Relaxed crystal structures

Sr2SbI (P63/mmc), relaxed in r2SCAN+rVV10:
{"group": "P6_3/mmc", "cell": {"a": 4.8, "c": 15.883}, "sites": [["Sr", "4f", "1/3", "2/3", 0.1049], ["Sb", "2a", 0, 0, 0], ["I", "2d", "1/3", "2/3", 0.75]]}

Sr2SbI (I41/amd), relaxed in r2SCAN+rVV10:
{"group": "I4_1/amd", "origin": 1, "cell": {"a": 6.676, "c": 13.853}, "sites": [["Sr", "8e", 0, 0, 0.2324], ["Sb", "4a", 0, 0, 0], ["I", "4b", 0, 0, 0.5]]}

Sr2SbI (R3m), relaxed in r2SCAN+rVV10:
{"group": "R3m", "cell": {"a": 4.754, "c": 24.646}, "sites": [["Sr", "3a", 0, 0, 0.4021], ["Sr", "3a", 0, 0, 0.5971], ["Sb", "3a", 0, 0, -0.0008], ["I", "3a", 0, 0, 0.1712]]}

Sr2SbI (P63/mmc), relaxed in r2SCAN+rVV10:
{"group": "P6_3/mmc", "cell": {"a": 4.727, "c": 16.325}, "sites": [["Sr", "4f", "1/3", "2/3", 0.1393], ["I", "2a", 0, 0, 0], ["Sb", "2d", "1/3", "2/3", 0.75]]}

Sr2SbI (P63/mmc), relaxed in r2SCAN:
{"group": "P6_3/mmc", "cell": {"a": 4.833, "c": 16.05}, "sites": [["Sr", "4f", "1/3", "2/3", 0.1038], ["Sb", "2a", 0, 0, 0], ["I", "2d", "1/3", "2/3", 0.75]]}
